Relaxed surfaces of N17Sc20Ge6Ba4Hf2Cs2 (Immm)

Miller indices refer to the conventional cell with roughly a = 4.5 Å, b = 4.5 Å, c = 89.3 Å. A slab's termination, or an adsorbate's site, needn't be the most stable one. Unless it was free, the lattice is the bulk crystal's, which may come from another functional.

A (001) slab (4 Ba, 2 Cs, 6 Ge, 2 Hf, 17 N and 20 Sc atoms, net moment 1.2 μB), relaxed in r2SCAN:
51
Lattice="4.5015 0 0 0 4.4988 0 0 0 58.4126" pbc="T T F"
Cs 2.251 2.249 8.177
Ge 0 0 9.929
Sc 2.251 0 11.579
Hf 0 2.249 11.571
N 2.251 2.249 11.691
Ge 0 0 13.455
Ba 2.251 2.249 14.478
Ba 0 0 17.329
Ge 2.251 2.249 18.495
N 0 0 20.231
Sc 2.251 0 20.184
Sc 0 2.249 20.184
Sc 0 0 22.411
N 2.251 0 22.416
N 0 2.249 22.416
Sc 2.251 2.249 22.575
N 0 0 24.725
Sc 2.251 0 24.704
Sc 0 2.249 24.703
N 2.251 2.249 24.684
Sc 0 0 26.853
N 2.251 0 26.984
N 0 2.249 26.985
Sc 2.251 2.249 26.979
Sc 2.251 0 29.206
Sc 0 2.249 29.206
N 2.251 2.249 29.206
N 2.251 0 31.428
N 0 2.249 31.428
Sc 2.251 2.249 31.433
Sc 0 0 31.559
N 0 0 33.687
Sc 2.251 0 33.709
Sc 0 2.249 33.709
N 2.251 2.249 33.729
Sc 2.251 2.249 35.838
Sc 0 0 36.002
N 2.251 0 35.997
N 0 2.249 35.997
N 0 0 38.182
Sc 2.251 0 38.229
Sc 0 2.249 38.228
Ge 2.251 2.249 39.917
Ba 0 0 41.083
Ba 2.251 2.249 43.935
Ge 0 0 44.958
N 2.251 2.249 46.722
Sc 2.251 0 46.834
Hf 0 2.249 46.841
Ge 0 0 48.483
Cs 2.251 2.249 50.235

A (001) slab with Cs2 beyond the crystal's formula (8 Ba, 6 Cs, 12 Ge, 4 Hf, 34 N and 40 Sc atoms, net moment 2.3 μB), relaxed in r2SCAN:
104
Lattice="6.3642 0 0 -0.0038 6.3642 0 0 0 64.1111" pbc="T T F"
Cs 3.182 0 6.119
Cs 0 0 10.984
Cs 3.18 3.182 10.984
Ge 3.182 0 12.795
Ge -0.002 3.182 12.817
Sc 1.592 1.59 14.442
Hf 4.769 1.588 14.436
Hf 1.591 4.776 14.436
Sc 4.769 4.775 14.442
N 0 0 14.563
N 3.18 3.182 14.563
Ge 3.182 0 16.319
Ge -0.002 3.182 16.303
Ba 0 0 17.341
Ba 3.18 3.182 17.341
Ba 3.182 0 20.178
Ba -0.002 3.182 20.179
Ge 0 0 21.343
Ge 3.18 3.182 21.343
Sc 1.59 1.591 23.032
Sc 4.772 1.591 23.032
Sc 1.588 4.773 23.032
Sc 4.77 4.773 23.032
N 3.182 0 23.08
N -0.002 3.182 23.079
Sc 3.182 0 25.259
N 1.59 1.591 25.265
N 4.772 1.591 25.266
Sc -0.002 3.182 25.259
N 1.588 4.773 25.266
N 4.77 4.773 25.265
Sc 0 0 25.423
Sc 3.18 3.182 25.423
N 0 0 27.533
N 3.18 3.182 27.533
N 3.182 0 27.574
Sc 1.59 1.591 27.552
Sc 4.772 1.591 27.552
N -0.002 3.182 27.574
Sc 1.588 4.773 27.552
Sc 4.77 4.773 27.552
Sc 3.182 0 29.702
Sc -0.002 3.182 29.702
Sc 0 0 29.828
N 1.59 1.591 29.834
N 4.772 1.591 29.834
Sc 3.18 3.182 29.828
N 1.588 4.773 29.834
N 4.77 4.773 29.834
N 0 0 32.056
Sc 1.59 1.591 32.056
Sc 4.772 1.591 32.056
N 3.18 3.182 32.056
Sc 1.588 4.773 32.056
Sc 4.77 4.773 32.056
Sc 0 0 34.283
N 1.59 1.591 34.277
N 4.772 1.591 34.277
Sc 3.18 3.182 34.283
N 1.588 4.773 34.277
N 4.77 4.773 34.277
Sc 3.182 0 34.409
Sc -0.002 3.182 34.409
N 3.182 0 36.537
N -0.002 3.182 36.537
N 0 0 36.578
Sc 1.59 1.591 36.559
Sc 4.772 1.591 36.559
N 3.18 3.182 36.578
Sc 1.588 4.773 36.559
Sc 4.77 4.773 36.559
Sc 0 0 38.688
Sc 3.18 3.182 38.688
N 1.59 1.591 38.846
N 4.772 1.591 38.846
N 1.588 4.773 38.846
N 4.77 4.773 38.846
Sc 3.182 0 38.852
Sc -0.002 3.182 38.852
N 3.182 0 41.031
N -0.002 3.182 41.032
Sc 1.59 1.591 41.079
Sc 4.772 1.591 41.079
Sc 1.588 4.773 41.079
Sc 4.77 4.773 41.079
Ge 0 0 42.768
Ge 3.18 3.182 42.768
Ba 3.182 0 43.933
Ba -0.002 3.182 43.932
Ba 0 0 46.77
Ba 3.18 3.182 46.77
Ge 3.182 0 47.792
Ge -0.002 3.182 47.808
N 0 0 49.548
N 3.18 3.182 49.548
Sc 1.592 1.59 49.669
Hf 4.769 1.588 49.675
Hf 1.591 4.776 49.675
Sc 4.769 4.775 49.669
Ge 3.182 0 51.316
Ge -0.002 3.182 51.294
Cs 0 0 53.127
Cs 3.18 3.182 53.127
Cs 3.182 0 57.992

A (001) slab with Cs2 beyond the crystal's formula (4 Ba, 4 Cs, 6 Ge, 2 Hf, 17 N and 20 Sc atoms, net moment 2 μB), relaxed in r2SCAN:
53
Lattice="4.5015 0 0 0 4.4988 0 0 0 64.1111" pbc="T T F"
Cs 2.251 2.249 6.23
Cs 0 0 10.986
Ge 2.251 2.249 12.801
Hf 2.251 0 14.432
Sc 0 2.249 14.439
N 0 0 14.56
Ge 2.251 2.249 16.307
Ba 0 0 17.338
Ba 2.251 2.249 20.179
Ge 0 0 21.343
Sc 2.251 0 23.033
Sc 0 2.249 23.033
N 2.251 2.249 23.079
N 2.251 0 25.265
N 0 2.249 25.265
Sc 2.251 2.249 25.26
Sc 0 0 25.424
N 0 0 27.533
Sc 2.251 0 27.552
Sc 0 2.249 27.553
N 2.251 2.249 27.574
Sc 2.251 2.249 29.702
Sc 0 0 29.828
N 2.251 0 29.834
N 0 2.249 29.833
N 0 0 32.056
Sc 2.251 0 32.056
Sc 0 2.249 32.056
Sc 0 0 34.283
N 2.251 0 34.277
N 0 2.249 34.278
Sc 2.251 2.249 34.409
N 2.251 2.249 36.537
N 0 0 36.578
Sc 2.251 0 36.559
Sc 0 2.249 36.559
Sc 0 0 38.687
N 2.251 0 38.846
N 0 2.249 38.846
Sc 2.251 2.249 38.851
N 2.251 2.249 41.032
Sc 2.251 0 41.078
Sc 0 2.249 41.078
Ge 0 0 42.768
Ba 2.251 2.249 43.932
Ba 0 0 46.773
Ge 2.251 2.249 47.804
N 0 0 49.551
Hf 2.251 0 49.679
Sc 0 2.249 49.672
Ge 2.251 2.249 51.31
Cs 0 0 53.125
Cs 2.251 2.249 57.881

A (001) slab with Ba2Ge2N15Sc18 beyond the crystal's formula (6 Ba, 2 Cs, 8 Ge, 2 Hf, 32 N and 38 Sc atoms, net moment 2.5 μB), relaxed in r2SCAN:
88
Lattice="4.5015 0 0 0 4.4988 0 0 0 85.0202" pbc="T T F"
Ba 0 0 8.191
Ge 2.251 2.249 9.386
Sc 2.251 0 11.047
Sc 0 2.249 11.047
N 0 0 11.086
Sc 0 0 13.269
N 2.251 0 13.276
N 0 2.249 13.276
Sc 2.251 2.249 13.432
N 2.251 2.249 15.543
N 0 0 15.584
Sc 2.251 0 15.563
Sc 0 2.249 15.562
Sc 0 0 17.713
N 2.251 0 17.844
N 0 2.249 17.844
Sc 2.251 2.249 17.839
Sc 2.251 0 20.067
Sc 0 2.249 20.067
N 2.251 2.249 20.066
N 2.251 0 22.288
N 0 2.249 22.288
Sc 2.251 2.249 22.294
Sc 0 0 22.42
N 0 0 24.548
Sc 2.251 0 24.569
Sc 0 2.249 24.569
N 2.251 2.249 24.589
Sc 2.251 2.249 26.698
Sc 0 0 26.862
N 2.251 0 26.857
N 0 2.249 26.857
N 0 0 29.042
Sc 2.251 0 29.089
Sc 0 2.249 29.089
Ge 2.251 2.249 30.777
Ba 0 0 31.945
Ba 2.251 2.249 34.811
Ge 0 0 35.831
N 2.251 2.249 37.599
Sc 2.251 0 37.71
Hf 0 2.249 37.718
Ge 0 0 39.363
Cs 2.251 2.249 41.092
Cs 0 0 43.928
Ge 2.251 2.249 45.657
Hf 2.251 0 47.302
Sc 0 2.249 47.311
N 0 0 47.421
Ge 2.251 2.249 49.189
Ba 0 0 50.21
Ba 2.251 2.249 53.076
Ge 0 0 54.244
Sc 2.251 0 55.931
Sc 0 2.249 55.931
N 2.251 2.249 55.978
N 2.251 0 58.163
N 0 2.249 58.163
Sc 2.251 2.249 58.158
Sc 0 0 58.322
N 0 0 60.431
Sc 2.251 0 60.451
Sc 0 2.249 60.451
N 2.251 2.249 60.472
Sc 2.251 2.249 62.601
Sc 0 0 62.727
N 2.251 0 62.732
N 0 2.249 62.732
N 0 0 64.954
Sc 2.251 0 64.954
Sc 0 2.249 64.954
Sc 0 0 67.181
N 2.251 0 67.176
N 0 2.249 67.176
Sc 2.251 2.249 67.308
N 2.251 2.249 69.436
N 0 0 69.477
Sc 2.251 0 69.458
Sc 0 2.249 69.458
Sc 0 0 71.589
N 2.251 0 71.744
N 0 2.249 71.744
Sc 2.251 2.249 71.751
N 2.251 2.249 73.934
Sc 2.251 0 73.973
Sc 0 2.249 73.974
Ge 0 0 75.634
Ba 2.251 2.249 76.83
